Relaxed structures from a DFT study of the aqueous cleavage of the Si-N bond of Si(NH2)3-NHSi(CH3)3 (a cluster model of SiCN) by HF2⁻; 3 further explicit waters

They can include metastable forms and fragments. Learned potentials proposed many of the starting structures.

The reactants' complex (3 C, 2 F, 23 H, 4 N, 3 O and 2 Si atoms, charge -1, singlet), relaxed in B3LYP-D4 in a continuum of water:
37
pbc="F F F"
C 1.728 0.2 2.538
Si -0.11 0.533 2.524
C -0.493 2.274 3.078
C -1.002 -0.694 3.617
N -0.658 0.376 0.854
Si -0.112 -0.73 -0.332
N -1.179 -0.369 -1.761
N 1.456 -0.519 -0.991
N -0.213 -2.333 0.2
F -0.788 -1.894 -3.903
F -0.519 1.95 -2.86
O -0.112 0.437 -5.019
O 1.628 -2.535 -3.115
O 0.221 2.948 -0.556
H 2.268 0.907 1.887
H 1.958 -0.824 2.201
H 2.12 0.311 3.563
H -0.224 2.413 4.138
H -1.57 2.489 2.973
H 0.062 3.017 2.483
H -2.093 -0.532 3.579
H -0.8 -1.729 3.296
H -0.681 -0.593 4.668
H -1.62 0.701 0.72
H -1.05 -1.051 -2.567
H -0.97 0.59 -2.174
H -2.176 -0.381 -1.518
H 2.242 -0.759 -0.387
H -0.903 -2.626 0.886
H 0.152 -3.114 -0.339
H 1.66 0.358 -1.471
H -0.36 -0.451 -4.658
H -0.238 1.048 -4.252
H 1.694 -1.878 -2.387
H 0.72 -2.358 -3.477
H 0.002 2.191 0.021
H -0.042 2.629 -1.461

The products' complex (3 C, 2 F, 23 H, 4 N, 3 O and 2 Si atoms, charge -1, singlet), relaxed in B3LYP-D4 in a continuum of water:
37
pbc="F F F"
C -0.202 2.114 1.56
Si -1.025 0.635 2.354
C -2.865 0.704 1.999
C -0.716 0.592 4.196
N -0.293 -0.819 1.697
Si 0.157 0.818 -2.46
N 1.488 0.734 -1.42
N -1.22 -0.099 -1.993
N 0.577 0.271 -4.027
F -0.219 2.411 -2.46
F 2.468 -2.011 -0.997
O -0.088 -2.697 -1.208
O 2.523 -1.096 1.496
O 2.491 -1.947 -3.635
H 0.894 2.072 1.662
H -0.556 3.044 2.036
H -0.447 2.177 0.488
H -3.391 -0.152 2.454
H -3.046 0.674 0.911
H -3.315 1.631 2.393
H 0.364 0.596 4.417
H -1.168 1.468 4.689
H -1.154 -0.313 4.649
H -0.426 -0.978 0.697
H 1.904 -0.184 -1.226
H 1.538 1.342 -0.607
H -1.952 -0.25 -2.689
H -1.658 0.131 -1.1
H 1.246 0.826 -4.561
H -0.167 -0.053 -4.646
H -0.567 -1.682 2.172
H 0.87 -2.463 -1.104
H -0.509 -1.858 -1.501
H 2.555 -1.453 0.572
H 1.554 -0.943 1.646
H 1.825 -1.246 -3.808
H 2.527 -1.997 -2.645

An intermediate (3 C, 2 F, 23 H, 4 N, 3 O and 2 Si atoms, charge -1, singlet), relaxed in B3LYP-D4 in a continuum of water:
37
pbc="F F F"
C -0.064 -0.708 2.767
Si 0.501 0.662 1.615
C 2.332 0.965 1.861
C -0.463 2.215 2.039
N 0.195 0.075 0.001
Si 0.395 0.88 -1.54
N 1.81 0.649 -2.512
N -0.388 -0.778 -2.424
N -1.012 1.761 -2.129
F -2.24 -1.682 -0.527
F 1.069 2.3 -0.84
O -3.199 0.789 -0.56
O -0.804 -3.686 0.161
O 1.671 -2.398 -0.191
H 0.502 -1.637 2.59
H -1.134 -0.931 2.619
H 0.077 -0.42 3.822
H 2.704 1.744 1.179
H 2.909 0.044 1.676
H 2.537 1.29 2.896
H -0.163 3.062 1.404
H -1.545 2.05 1.898
H -0.3 2.499 3.093
H 2.032 -0.213 -3
H 2.642 1.202 -2.333
H 0.862 -2.942 -0.056
H -1.214 -1.121 -1.899
H 0.283 -1.55 -2.417
H -0.929 2.776 -2.091
H -1.399 1.504 -3.036
H -0.663 -0.638 -3.399
H -2.907 -0.156 -0.497
H -2.459 1.212 -1.067
H -0.966 -3.848 1.101
H -0.591 -0.583 0.001
H 1.313 -1.479 -0.128
H -1.395 -2.907 -0.078

An intermediate (3 C, 2 F, 23 H, 4 N, 3 O and 2 Si atoms, charge -1, singlet), relaxed in B3LYP-D4 in a continuum of water:
37
pbc="F F F"
C -2.44 1.158 -1.551
Si -1.044 -0.078 -1.556
C -1.704 -1.817 -1.444
C 0.035 0.143 -3.058
N -0.09 0.242 -0.05
Si 1.881 -0.119 0.321
N 2.28 1.24 -0.668
N 1.697 -1.767 -0.26
N 1.506 0.169 2.021
F 3.554 -0.379 0.689
F -1.345 -0.841 2.201
O -0.012 -3.051 1.654
O 0.677 2.762 2.402
O -1.951 1.672 2.654
H -3.078 1.024 -2.44
H -2.052 2.19 -1.561
H -3.071 1.038 -0.655
H -2.274 -1.965 -0.513
H -0.914 -2.582 -1.486
H -2.386 -1.995 -2.292
H 0.39 1.181 -3.156
H -0.558 -0.095 -3.958
H 0.911 -0.523 -3.041
H -0.175 1.243 0.16
H 1.634 1.701 -1.3
H 3.245 1.406 -0.933
H 1.113 -1.944 -1.073
H 2.575 -2.268 -0.389
H 2.253 -0.098 2.661
H 0.628 -0.232 2.359
H -0.61 -0.208 0.733
H 0.632 -2.675 1.003
H -0.561 -2.263 1.902
H 1.069 1.84 2.28
H 1.013 3.067 3.258
H -1.078 2.113 2.585
H -1.748 0.711 2.502

An intermediate (3 C, 2 F, 23 H, 4 N, 3 O and 2 Si atoms, charge -1, singlet), relaxed in B3LYP-D4 in a continuum of water:
37
pbc="F F F"
C -2.221 -1.998 -0.342
Si -1.439 -0.412 -0.93
C -0.892 -0.536 -2.702
C -2.565 1.034 -0.609
N 0.04 -0.198 0.102
Si 1.187 1.238 -0.101
N 0.153 2.173 1.301
N 2.534 1.178 0.96
N 0.745 2.456 -1.221
F 1.345 -2.611 0.227
F 2.047 0.391 -1.333
O -0.566 -0.027 2.777
O 3.566 -1.913 -0.871
O 0.85 -2.294 2.814
H -2.457 -1.945 0.733
H -3.16 -2.184 -0.889
H -1.553 -2.859 -0.505
H -1.758 -0.77 -3.344
H -0.149 -1.34 -2.826
H -0.447 0.406 -3.055
H -2.117 1.983 -0.939
H -3.512 0.893 -1.155
H -2.802 1.114 0.464
H 0.599 -1.084 0.029
H -0.707 2.604 0.951
H 0.689 2.923 1.747
H 3.359 0.632 0.734
H 2.516 1.462 1.934
H 0.211 3.289 -1
H 1.074 2.444 -2.181
H -0.281 -0.206 1.121
H -1.508 -0.147 2.962
H -0.144 1.481 2.04
H 3.281 -1.026 -1.152
H 2.738 -2.255 -0.424
H 1.049 -2.439 1.854
H 0.294 -1.458 2.83
